Relaxed point defects in TiSn4O10 (P-1)

Each is one defect in a periodic cell, named by the atoms that it adds and removes. Nearby atoms may have rearranged, and its site needn't be the most stable one. Unless it was free, the lattice is the bulk crystal's, which may come from another functional.

Ga in place of one Sn atom (GaO80Sn31Ti8, charge +1), loosely relaxed in r2SCAN:
120
Lattice="9.4578 -5.6792 0.0118 9.4711 5.6783 -0.0092 0.011 2.6029 13.1172" pbc="T T T"
Sn 11.826 2.859 0.006
Sn 9.461 5.673 0.094
O 10.36 -3.708 0.157
O 3.351 1.261 0.742
O 7.903 -4.564 0.791
O 8.035 1.15 0.77
O 12.727 1.174 0.76
O 8.515 -1.653 0.869
O 3.817 -1.639 0.866
O 13.309 -1.648 0.863
O 8.575 3.997 0.872
O 10.688 -3.152 1.537
O 6.107 -2.949 1.816
O 6.123 2.734 1.783
O 10.837 2.697 1.809
O 5.652 -0.176 1.851
O 10.382 -0.227 1.868
O 15.084 -0.158 1.871
O 10.419 5.444 1.902
Sn 2.442 1.026 2.547
Ti 4.748 -1.761 2.601
Ti 9.315 -1.685 2.619
Ti 14.198 -1.739 2.596
Sn 7.078 1.113 2.59
Sn 11.832 1.073 2.599
Sn 16.531 1.087 2.633
Ti 9.468 3.907 2.628
O 13.284 2.348 3.348
O 3.782 2.374 3.338
O 8.527 -3.318 3.361
O 3.385 -0.567 3.412
O 12.823 -0.551 3.392
O 8.052 -0.544 3.406
O 8.544 2.342 3.368
O 8.085 5.123 3.39
O 10.406 -1.882 4.263
O 5.649 3.826 4.34
O 5.649 -1.857 4.361
O 1.49 1.01 4.391
O 6.185 1.001 4.429
O 10.92 0.988 4.431
O 10.389 3.836 4.357
O 15.655 0.998 4.465
Sn 9.476 -3.498 5.207
Sn 7.07 -0.664 5.239
Sn 11.831 -0.691 5.188
Sn 4.719 2.192 5.21
Sn 9.468 2.192 5.208
Sn 14.167 2.175 5.208
Sn 7.114 4.999 5.207
Sn 11.849 5.019 5.206
O 8.018 -2.305 6.04
O 3.822 0.536 6.044
O 8.545 0.534 6.02
O 13.259 0.517 6.036
O 8.034 3.377 6.048
O 12.762 3.383 6.048
O 8.566 6.213 6.027
O 12.738 -2.306 6.051
O 10.882 -0.787 7.041
O 10.398 2.098 7.049
O 10.374 -3.598 7.078
O 6.159 -0.788 7.075
O 15.077 2.044 7.068
O 5.651 2.072 7.064
O 6.186 4.906 7.053
O 10.932 4.911 7.061
Sn 9.495 0.464 7.846
Sn 7.037 -2.458 7.861
Sn 11.817 -2.402 7.905
Sn 4.735 0.428 7.902
Sn 14.176 0.384 7.889
Sn 7.099 3.275 7.892
Sn 11.847 3.276 7.903
Sn 9.486 6.087 7.878
O 8.515 -1.231 8.668
O 3.245 1.598 8.668
O 8.01 1.587 8.657
O 12.709 1.57 8.672
O 17.512 1.634 8.697
O 13.287 -1.259 8.754
O 8.57 4.443 8.751
O 13.313 4.434 8.756
O 10.353 0.232 9.728
O 15.118 0.252 9.747
O 10.865 3.141 9.718
O 6.14 3.154 9.706
O 15.649 3.178 9.731
O 10.398 5.933 9.745
O 10.841 -2.471 9.767
O 5.657 0.253 9.755
Ti 9.326 -1.324 10.286
Sn 2.371 1.524 10.508
Sn 7.117 1.522 10.501
Sn 11.835 1.48 10.527
Sn 16.584 1.52 10.512
Ti 9.503 4.343 10.497
Ti 4.758 4.351 10.504
Ti 14.19 4.36 10.514
O 3.856 2.754 11.238
O 13.325 2.755 11.235
O 8.686 -2.799 11.345
O 12.803 -0.184 11.289
O 8.129 -0.141 11.3
O 8.592 2.761 11.253
O 8.13 5.593 11.292
O 12.813 5.557 11.3
O 5.684 4.265 12.22
O 10.392 4.271 12.245
O 15.108 4.274 12.243
O 6.223 1.423 12.334
O 11.018 1.367 12.375
O 15.716 1.455 12.352
O 10.968 7.188 12.358
Sn 7.103 -0.254 13.114
Ga 12.132 -0.163 13.062
Sn 4.756 2.611 13.102
Sn 9.537 2.56 13.096
Sn 14.215 2.61 13.113
Sn 7.146 5.426 13.096

Ga in place of one Sn atom (GaO160Sn63Ti16, charge -1), loosely relaxed in r2SCAN:
240
Lattice="9.4778 11.3571 -0.0197 14.19 -5.6795 0.0124 0.0023 8.7547 -13.1382" pbc="T T T"
Sn 7.086 5.927 -13.131
Sn 11.829 5.917 -13.129
Ga 16.561 5.916 -13.129
Sn 4.702 8.789 -13.128
Sn 18.934 14.438 -13.144
O 12.717 4.241 -12.353
O 8.004 9.922 -12.358
O 12.748 9.909 -12.374
O 17.462 9.924 -12.358
O 3.235 9.976 -12.407
O 8.01 15.6 -12.374
O 12.736 15.6 -12.373
O 17.46 15.605 -12.373
O 3.826 7.095 -12.273
O 8.563 7.09 -12.272
O 13.28 7.095 -12.267
O 3.817 12.741 -12.286
O 8.58 12.763 -12.286
O 13.308 12.767 -12.283
O 18.035 12.771 -12.28
O 8.583 18.454 -12.302
O 15.589 5.834 -11.364
O 6.114 5.813 -11.313
O 10.845 5.803 -11.313
O 0.904 8.594 -11.274
O 5.635 8.599 -11.272
O 10.374 8.587 -11.276
O 15.097 8.607 -11.262
O 6.129 11.481 -11.331
O 10.871 11.475 -11.325
O 15.596 11.495 -11.322
O 20.325 11.491 -11.321
O 5.645 14.272 -11.291
O 10.385 14.267 -11.286
O 15.109 14.275 -11.283
O 19.84 14.275 -11.28
O 10.862 17.162 -11.337
Sn 16.56 4.202 -10.558
Ti 14.248 6.976 -10.562
Ti 4.697 12.673 -10.589
Ti 9.474 18.368 -10.556
Sn 7.091 4.177 -10.51
Sn 11.831 4.172 -10.509
Ti 4.724 7.024 -10.53
Ti 9.467 7.011 -10.529
Sn 11.857 9.828 -10.529
Sn 16.563 9.85 -10.519
Sn 7.101 9.852 -10.519
Ti 9.479 12.682 -10.54
Ti 14.207 12.688 -10.536
Ti 18.936 12.69 -10.535
Sn 7.103 15.521 -10.537
Sn 11.841 15.53 -10.531
O 3.821 5.437 -9.763
O 8.555 5.433 -9.762
O 13.298 5.421 -9.765
O 18.021 5.432 -9.758
O 3.345 8.213 -9.757
O 8.57 11.109 -9.776
O 13.302 11.113 -9.775
O 18.026 11.116 -9.77
O 22.759 11.107 -9.774
O 8.092 13.877 -9.755
O 12.822 13.882 -9.751
O 12.801 2.517 -9.731
O 8.079 8.199 -9.743
O 12.82 8.191 -9.739
O 17.539 8.208 -9.738
O 17.548 13.884 -9.748
O 0.908 6.923 -8.774
O 5.637 6.929 -8.769
O 10.372 6.921 -8.77
O 15.117 6.915 -8.77
O 5.647 12.601 -8.786
O 10.387 12.601 -8.784
O 15.112 12.605 -8.777
O 19.842 12.605 -8.775
O 6.203 4.093 -8.671
O 10.939 4.089 -8.672
O 15.678 4.093 -8.695
O 6.218 9.769 -8.682
O 10.953 9.765 -8.691
O 15.683 9.774 -8.677
O 20.41 9.771 -8.683
O 10.952 15.446 -8.696
Sn 14.189 -0.412 -7.891
Sn 11.84 2.404 -7.908
Sn 4.728 5.275 -7.9
Sn 9.465 5.27 -7.903
Sn 14.207 5.264 -7.909
Sn 18.94 5.282 -7.899
Sn 2.384 8.092 -7.932
Sn 7.114 8.085 -7.92
Sn 11.857 8.078 -7.93
Sn 16.578 8.082 -7.919
Sn 9.48 10.944 -7.917
Sn 14.204 10.947 -7.912
Sn 18.932 10.95 -7.908
Sn 7.109 13.752 -7.937
Sn 11.853 13.763 -7.929
Sn 16.582 13.765 -7.925
O 12.742 0.768 -7.068
O 3.822 3.606 -7.088
O 8.559 3.602 -7.089
O 13.297 3.595 -7.093
O 8.015 6.446 -7.081
O 12.755 6.44 -7.082
O 3.282 6.451 -7.078
O 17.485 6.451 -7.072
O 3.838 9.285 -7.105
O 8.57 9.276 -7.103
O 13.301 9.278 -7.099
O 18.027 9.282 -7.096
O 8.029 12.124 -7.091
O 12.759 12.128 -7.091
O 17.485 12.131 -7.082
O 8.566 14.954 -7.118
O 6.176 2.313 -6.054
O 10.916 2.308 -6.055
O 15.649 2.303 -6.057
O 6.19 7.986 -6.067
O 10.924 7.98 -6.073
O 15.65 7.983 -6.065
O 20.38 7.987 -6.064
O 10.382 10.829 -6.059
O 15.108 10.833 -6.057
O 19.839 10.835 -6.052
O 10.924 13.66 -6.083
O 15.093 -0.531 -6.031
O 15.109 5.148 -6.048
O 5.634 5.159 -6.042
O 10.372 5.152 -6.046
O 19.843 5.157 -6.037
Sn 9.469 14.829 -5.256
Sn 7.074 0.675 -5.205
Sn 11.818 0.669 -5.215
Sn 16.548 0.662 -5.204
Sn 4.724 3.49 -5.227
Sn 9.466 3.484 -5.233
Sn 14.203 3.479 -5.236
Sn 7.091 6.35 -5.228
Sn 11.827 6.346 -5.231
Sn 16.556 6.348 -5.226
Sn 21.3 6.359 -5.218
Sn 4.743 9.166 -5.245
Sn 9.477 9.161 -5.247
Sn 14.205 9.164 -5.244
Sn 18.929 9.167 -5.238
Sn 11.831 12.03 -5.237
O 12.714 -1.015 -4.454
O 7.992 4.665 -4.464
O 12.728 4.661 -4.464
O 17.457 4.665 -4.46
O 7.999 10.34 -4.472
O 12.726 10.337 -4.478
O 17.456 10.345 -4.465
O 3.814 1.839 -4.366
O 8.559 1.833 -4.365
O 13.294 1.825 -4.367
O 18.023 1.831 -4.361
O 3.253 4.661 -4.44
O 8.567 7.506 -4.38
O 13.297 7.506 -4.378
O 18.023 7.51 -4.372
O 22.763 7.51 -4.369
O 15.587 0.541 -3.378
O 6.112 0.561 -3.398
O 10.852 0.555 -3.393
O 0.911 3.322 -3.377
O 5.634 3.333 -3.37
O 10.377 3.321 -3.374
O 15.111 3.317 -3.373
O 6.131 6.237 -3.405
O 10.861 6.227 -3.407
O 15.587 6.229 -3.405
O 20.317 6.234 -3.4
O 5.65 9.004 -3.381
O 10.383 8.995 -3.385
O 15.107 8.998 -3.38
O 19.84 9.002 -3.379
O 10.87 11.903 -3.418
Sn 7.074 -1.074 -2.607
Sn 11.83 -1.098 -2.617
Ti 9.464 1.743 -2.607
Ti 14.208 1.73 -2.606
Ti 18.936 1.743 -2.6
Ti 4.682 1.779 -2.572
Sn 2.371 4.553 -2.578
Sn 7.1 4.582 -2.627
Sn 11.84 4.577 -2.626
Sn 16.568 4.581 -2.624
Ti 9.473 7.421 -2.621
Ti 14.202 7.423 -2.62
Ti 18.93 7.429 -2.615
Sn 7.116 10.269 -2.631
Sn 11.846 10.261 -2.636
Ti 14.235 -3.919 -2.547
O 3.834 0.146 -1.873
O 8.557 0.167 -1.86
O 13.297 0.154 -1.864
O 3.837 5.839 -1.874
O 8.569 5.836 -1.875
O 13.3 5.835 -1.873
O 18.024 5.844 -1.869
O 22.765 5.839 -1.865
O 12.803 -2.727 -1.804
O 3.343 2.92 -1.772
O 12.818 2.941 -1.823
O 17.547 2.948 -1.818
O 8.086 2.951 -1.822
O 8.084 8.62 -1.835
O 12.813 8.615 -1.833
O 17.538 8.636 -1.83
O 5.651 1.659 -0.869
O 10.368 1.664 -0.863
O 15.106 1.659 -0.862
O 19.827 1.657 -0.854
O 10.374 7.34 -0.875
O 15.101 7.344 -0.873
O 19.829 7.349 -0.869
O 15.114 -3.987 -0.85
O 6.183 -1.155 -0.762
O 10.928 -1.168 -0.777
O 6.214 4.512 -0.783
O 10.949 4.506 -0.782
O 15.673 4.511 -0.783
O 20.399 4.511 -0.781
O 10.947 10.187 -0.797
O 15.697 -1.222 -0.728
Sn 0.022 0.028 -0.001
Sn 9.465 0 0.001
Sn 14.229 -0.035 -0.007
Sn 7.103 2.836 -0.007
Sn 11.845 2.827 -0.005
Sn 16.567 2.838 -0.003
Sn 4.718 5.652 -0.009
Sn 9.476 5.674 -0.011
Sn 14.203 5.678 -0.009
Sn 7.109 8.518 -0.015
Sn 11.839 8.518 -0.014

One interstitial Ga atom (GaO80Sn32Ti8, charge +3), loosely relaxed in r2SCAN:
121
Lattice="9.4578 -5.6792 0.0118 9.4711 5.6783 -0.0092 0.011 2.6029 13.1172" pbc="T T T"
O 8.032 -4.5 0.815
O 3.302 1.123 0.769
O 8.072 1.147 0.814
O 12.718 1.152 0.819
O 3.843 -1.685 0.893
O 8.524 -1.641 0.855
O 8.525 3.993 0.854
O 13.143 -1.68 1.035
O 10.828 -3.051 1.762
O 6.178 -2.934 1.831
O 5.668 -0.154 1.849
O 15.122 -0.171 1.809
O 6.164 2.72 1.771
O 10.815 2.732 1.777
O 10.35 5.467 1.832
O 10.521 -0.331 1.922
Ti 9.126 -1.76 2.591
Ti 4.788 -1.736 2.604
Ga 11.839 -1.747 2.605
Ti 14.553 -1.736 2.624
Sn 2.379 0.936 2.565
Sn 7.106 1.093 2.615
Sn 16.571 1.09 2.618
Ti 9.427 3.917 2.594
Sn 11.836 1.246 2.667
O 3.696 2.513 3.305
O 8.548 -3.318 3.425
O 3.402 -0.562 3.432
O 8.055 -0.542 3.437
O 8.543 2.343 3.376
O 13.331 2.402 3.387
O 8.036 5.104 3.377
O 12.851 -0.453 3.463
O 10.542 -1.828 4.205
O 10.38 3.859 4.325
O 5.699 -1.819 4.364
O 1.5 1.021 4.41
O 6.147 1.03 4.416
O 15.642 0.996 4.425
O 5.695 3.82 4.364
O 10.916 1.049 4.459
Sn 4.68 2.211 5.234
Sn 9.456 2.243 5.249
Sn 14.243 2.244 5.249
Sn 11.84 5.016 5.224
Sn 9.543 -3.441 5.255
Sn 7.064 -0.609 5.292
Sn 11.833 -0.541 5.341
Sn 7.153 5.075 5.253
O 8.09 -2.236 6.048
O 3.809 0.551 6.046
O 8.543 0.57 6.038
O 8.599 6.266 6.022
O 12.737 -2.243 6.054
O 13.313 0.592 6.071
O 8.031 3.422 6.06
O 12.773 3.398 6.052
O 10.899 4.892 7.048
O 10.424 -3.605 7.086
O 6.163 -0.784 7.1
O 10.865 -0.789 7.091
O 5.648 2.079 7.057
O 10.404 2.06 7.068
O 15.17 2.073 7.068
O 6.182 4.917 7.053
Sn 7.127 -2.413 7.907
Sn 11.841 -2.401 7.934
Sn 4.737 0.425 7.909
Sn 9.457 0.434 7.91
Sn 14.231 0.439 7.918
Sn 7.085 3.279 7.898
Sn 11.836 3.277 7.898
Sn 9.488 6.097 7.892
O 3.287 1.607 8.681
O 7.994 1.603 8.664
O 12.746 1.601 8.667
O 17.487 1.597 8.681
O 8.563 4.435 8.748
O 8.552 -1.229 8.764
O 13.303 -1.232 8.76
O 13.283 4.451 8.761
O 10.839 -2.544 9.729
O 6.129 3.131 9.72
O 10.843 3.129 9.703
O 15.577 3.143 9.706
O 10.416 5.896 9.735
O 5.664 0.232 9.761
O 10.383 0.228 9.76
O 15.14 0.22 9.751
Ti 9.461 -1.362 10.485
Sn 2.378 1.495 10.503
Sn 7.135 1.493 10.505
Sn 11.835 1.496 10.487
Sn 16.548 1.509 10.507
Ti 4.78 4.309 10.475
Ti 9.492 4.325 10.468
Ti 14.217 4.346 10.482
O 8.104 -0.145 11.311
O 12.879 -0.112 11.287
O 3.823 2.78 11.258
O 8.575 2.761 11.275
O 13.26 2.763 11.257
O 17.99 2.766 11.264
O 8.127 5.563 11.26
O 12.859 5.562 11.305
O 10.365 -1.484 12.24
O 10.408 4.235 12.249
O 6.219 1.384 12.334
O 5.678 4.218 12.256
O 15.089 4.2 12.262
O 10.953 7.089 12.334
O 10.972 1.366 12.357
O 15.619 1.362 12.356
Sn 11.861 -0.378 12.993
Sn 7.174 5.371 13.029
Sn 7.079 -0.312 13.07
Sn 4.768 2.551 13.086
Sn 9.543 2.583 13.101
Sn 14.136 2.551 13.088
Sn 11.864 5.422 13.089
Sn 9.453 8.226 13.078
